Relaxed structures: Ca3V on amorphous HfO2

The learned potential PET-MAD made the oxide and the electrode by melting and quenching. DFT then relaxed the atoms toward forces of 0.1 eV/Å.

A periodic stack of oxide and electrode (Ca26Hf42O84V8), relaxed in r2SCAN:
160
Lattice="10.5 0 0 0 10.5 0 0 0 25.6472" pbc="T T T"
O 5.212 3.506 0.055
O 4.324 9.211 0.136
Hf 0.577 3.757 0.15
O 6.365 5.678 0.17
O 6.975 8.819 0.15
Hf 0.857 0.084 0.343
O 9.041 10.432 0.393
O 9.288 7.396 0.47
Hf 4.4 5.43 0.683
O 2.879 7.002 0.814
Hf 7.621 4.087 0.938
Hf 0.723 6.905 0.905
Hf 3.546 2.486 1.126
O 5.236 1.009 1.162
Hf 7.36 7.05 1.292
O 9.442 3.223 1.694
O 1.577 2.766 1.84
O 0.572 5.13 1.753
O 2.2 9.737 1.79
Hf 3.85 8.576 2.049
Hf 8.811 1.197 2.072
O 5.234 6.986 2.121
O 4.003 4.269 2.248
O 0.148 0.413 2.338
O 7.132 2.5 2.444
O 7.032 5.054 2.749
O 0.408 7.678 2.767
O 3.782 1.911 3.118
O 7.585 0.026 3.16
Hf 5.728 1.144 3.217
Hf 0.391 3.56 3.332
O 7.829 7.565 3.257
O 4.822 9.768 3.263
Hf 1.09 9.511 3.523
O 2.909 8.086 3.858
O 9.246 2.26 4.003
Hf 6.12 6.423 4.044
Hf 3.763 3.702 4.197
Hf 7.658 3.679 4.305
O 9.559 4.908 4.299
Hf 9.616 6.983 4.269
O 1.912 4.677 4.372
O 5.693 2.904 4.526
O 9.846 9.298 4.507
O 4.36 5.625 4.639
Hf 7.702 9.396 4.925
O 2.31 10.333 4.928
O 5.957 0.275 5.221
O 0.903 2.425 5.182
O 5.968 8.124 5.22
Hf 2.619 6.529 5.299
Hf 4.218 9.418 5.31
O 7.038 5.303 5.399
O 0.668 6.942 5.574
O 8.513 7.662 5.822
Hf 9.5 1.511 6.003
O 7.618 2.509 6.067
O 3.651 2.808 6.102
Hf 2.169 1.318 6.345
Ca 0.432 4.657 6.524
O 3.492 7.942 6.479
Hf 5.551 1.872 6.569
O 8.354 10.354 6.565
O 3.996 0.319 6.827
O 0.47 0.477 7.054
Ca 10.209 8.672 7.085
Ca 6.917 6.827 7.206
Ca 8.017 3.652 8.066
Ca 3.536 3.962 8.17
Ca 3.339 7.291 8.641
Ca 7.548 10.394 8.915
Ca 3.969 0.324 9.213
Ca 0.368 1.238 9.326
V 5.779 2.603 9.618
V 8.684 6.668 9.873
V 6.036 4.985 9.997
V 9.443 8.118 10.403
Ca 0.892 5.235 10.507
V 2.7 2.719 11.148
V 4.721 4.533 11.102
Ca 6.079 7.844 11.328
Ca 8.284 3.344 11.566
Ca 1.812 9.239 11.95
V 1.414 2.282 12.22
Ca 4.893 1.405 12.812
Ca 8.834 10.412 12.993
Ca 9.336 6.706 13.294
Ca 2.673 4.903 13.846
Ca 6.234 4.843 14.288
Ca 4.587 8.191 14.716
Ca 9.97 3.199 15.044
Ca 0.936 6.821 16.862
Ca 7.666 7.794 17.046
V 4.751 6.178 17.262
Ca 7.136 4.242 17.797
Ca 2.394 4.003 18.014
Ca 3.867 9.011 18.199
O 1.828 8.026 18.593
O 9.347 7.639 18.684
Ca 9.056 1.515 18.787
O 0.543 0.34 18.949
O 3.769 5.717 18.92
O 0.972 5.534 18.98
O 4.015 0.728 19.083
O 7.009 2.691 19.452
Hf 0.263 8.918 19.452
O 7.502 0.157 19.83
O 1.585 2.865 19.773
Hf 9.653 5.914 19.806
Hf 5.606 6.485 19.808
O 7.546 5.341 19.944
Hf 2.166 1.006 20.056
Hf 5.732 1.232 20.208
Hf 2.38 6.525 20.233
O 4.012 7.979 20.316
O 0.48 7.294 20.817
O 1.901 9.533 20.855
Hf 7.759 3.688 21.155
O 9.671 9.451 21.211
O 6.801 7.558 21.337
Hf 7.629 9.387 21.397
O 5.713 10.076 21.374
O 3.681 1.014 21.548
Hf 0.487 3.348 21.464
O 1.861 4.942 21.549
O 4.751 5.732 21.58
O 6.256 2.353 21.838
Hf 3.902 9.38 21.779
O 1.212 1.474 21.89
O 9.508 5.093 21.852
O 9.11 2.494 22.35
Hf 0.739 8.859 22.543
O 2.265 7.316 22.827
O 6.942 4.625 23.041
Hf 5.843 6.547 23.01
O 3.792 3.404 23.195
Hf 2.725 1.622 23.33
O 4.849 8.388 23.295
O 7.749 10.11 23.348
O 9.925 7.64 23.404
O 2.564 9.844 23.371
Hf 2.48 5.04 23.476
O 1.213 3.378 23.57
Hf 5.716 2.949 23.729
Hf 9.147 5.761 23.715
O 7.637 7.084 23.925
O 10.326 10.215 23.889
O 4.751 1.087 23.966
Hf 9.002 1.353 23.966
O 4.13 6.139 24.323
Hf 3.142 8.1 24.554
O 0.704 5.685 24.704
Hf 8.753 8.801 24.7
O 7.188 1.814 24.767
O 9.028 4.228 25.029
Hf 5.848 10.489 25.232
O 10.4 1.87 25.325
O 1.222 8.622 25.31
O 2.446 1.282 25.393
O 2.707 4.202 25.586

A periodic stack of oxide and electrode (Ca26Hf42O84V8), relaxed in r2SCAN:
160
Lattice="10.5 0 0 0 10.5 0 0 0 26.4119" pbc="T T T"
Hf 2.984 8.853 0.015
Hf 8.085 9.193 0.199
Hf 5.195 6.464 0.354
O 9.574 7.822 0.538
O 1.652 10.492 0.547
O 4.436 2.683 0.657
O 6.702 0.328 0.939
O 6.548 8.15 1.044
O 1.279 5.149 1.074
O 4.111 10.456 1.11
O 6.653 5.24 1.34
O 1.456 7.887 1.285
O 1.74 2.526 1.371
O 9.2 4.805 1.61
O 9.828 1.96 1.667
O 3.993 5.061 1.666
O 4.114 7.821 1.675
O 8.786 9.71 2.103
Hf 5.201 3.494 2.344
Hf 0.286 3.725 2.315
Hf 2.591 6.473 2.266
Hf 5.505 9.441 2.327
Hf 2.502 0.69 2.39
O 7.164 2.977 2.383
Hf 8.104 1.147 2.474
Hf 10.215 8.245 2.542
O 1.059 9.806 2.966
Hf 7.826 5.054 3.269
O 6.379 0.458 3.449
O 3.928 2.342 3.379
O 0.796 6.647 3.433
O 8.668 6.907 3.438
O 1.842 4.343 3.55
O 3.696 9.888 3.557
O 5.782 4.743 3.884
O 9.422 3.853 3.963
O 1.504 1.479 4.124
O 5.908 8.573 4.167
O 3.161 6.958 4.252
O 8.735 1.017 4.402
O 9.942 8.78 4.624
Hf 2.771 2.88 4.97
Hf 0.827 10.146 4.958
Hf 1.629 5.703 5.05
Hf 4.079 8.596 5.139
Hf 6.947 10.227 5.237
O 7.496 5.756 5.399
Hf 9.717 2.531 5.541
Hf 8.866 7.253 5.493
O 3.453 4.716 5.622
Hf 5.463 5.324 5.81
O 0.953 3.671 5.925
O 2.192 9.16 6.04
O 0.159 6.516 6.277
O 7.944 8.835 6.334
O 5.183 10.037 6.327
O 0.068 0.829 6.421
O 3.425 1.771 6.448
O 4.894 7.157 6.465
O 7.152 1.237 6.591
O 5.674 3.704 7.022
Hf 5.244 1.51 7.315
V 7.734 3.177 7.598
Ca 8.82 0.169 7.907
Ca 1.895 0.919 7.922
Ca 1.304 7.862 7.866
Ca 0.35 4.392 8.083
Ca 5.45 8.596 8.293
Ca 4.953 4.256 9.16
V 8.219 2.998 9.321
V 4.57 1.05 10.071
V 6.292 1.356 10.087
Ca 8.216 6.227 10.181
V 2.261 2.505 10.428
V 0.545 2.295 10.495
Ca 2.175 9.549 11.068
Ca 9.04 10.11 11.293
Ca 1.547 5.396 11.544
Ca 8.477 3.128 12.463
Ca 4.885 3.4 12.482
Ca 5.528 10.292 13.213
Ca 1.624 1.734 13.402
Ca 9.45 6.996 13.8
Ca 2.455 8.461 15.013
Ca 8.866 0.104 15.152
V 6.234 2.394 15.322
Ca 5.902 5.876 15.296
V 4.521 2.166 15.398
Ca 2.218 4.703 15.576
Ca 9.096 3.785 16.039
Ca 1.681 0.971 16.894
Ca 9.87 7.494 17.464
Ca 5.657 10.486 17.49
Ca 5.48 3.413 18.494
Ca 9.175 1.163 18.909
O 1.448 0.905 19.109
Ca 0.972 3.675 19.326
O 5.05 1.234 19.413
O 0.022 7.762 19.527
O 3.156 3.278 19.876
O 3.353 9.538 19.944
Hf 1.195 9.394 20.005
O 7.495 0.367 20.095
Hf 3.185 1.263 20.16
O 7.022 3.115 20.304
O 6.761 8.113 20.27
O 8.568 5.555 20.467
O 9.888 2.574 20.624
O 1.545 5.438 20.68
O 9.957 10.222 20.682
O 4.442 6.781 20.816
Hf 6.597 6.173 20.918
Hf 3.545 4.985 20.964
Hf 4.812 8.674 20.982
Hf 6.165 1.463 21.193
Hf 0.005 6.636 21.205
Hf 8.115 9.421 21.359
Hf 8.464 3.756 21.542
O 1.83 0.351 21.648
O 1.248 8.209 21.803
O 4.19 1.476 21.917
O 6.175 9.972 22.083
Hf 10.476 1.203 22.16
O 9.012 7.739 22.246
O 1.387 2.841 22.648
O 4.316 4.459 22.632
O 7.148 5.041 22.629
O 9.909 5.21 22.683
O 6.322 7.377 22.749
O 8.698 0.244 22.846
O 3.969 8.783 22.8
O 6.829 2.467 22.865
O 9.331 2.686 23.173
Hf 2.103 9.345 23.361
Hf 2.847 1.607 23.565
Hf 8.143 6.579 23.745
O 0.907 0.546 24.019
Hf 5.672 4.045 24.035
Hf 5.739 8.903 23.973
Hf 0.35 3.947 24.054
Hf 8.095 1.52 24.419
O 4.522 2.395 24.498
O 6.479 0.194 24.743
O 7.633 8.27 24.779
O 1.617 5.228 24.915
O 3.602 10.428 24.942
O 1.567 8.198 24.986
O 6.848 5.607 25.133
O 1.815 2.666 25.229
O 9.446 5.724 25.21
O 6.993 2.931 25.513
O 4.478 4.959 25.47
O 4.706 8.023 25.457
O 9.687 3.098 25.6
O 9.138 0.392 25.802
Hf 5.077 1.084 26.016
Hf 0.717 6.71 26.087
Hf 0.445 1.428 26.305
Hf 2.845 4.176 26.365
Hf 8.113 4.494 26.355
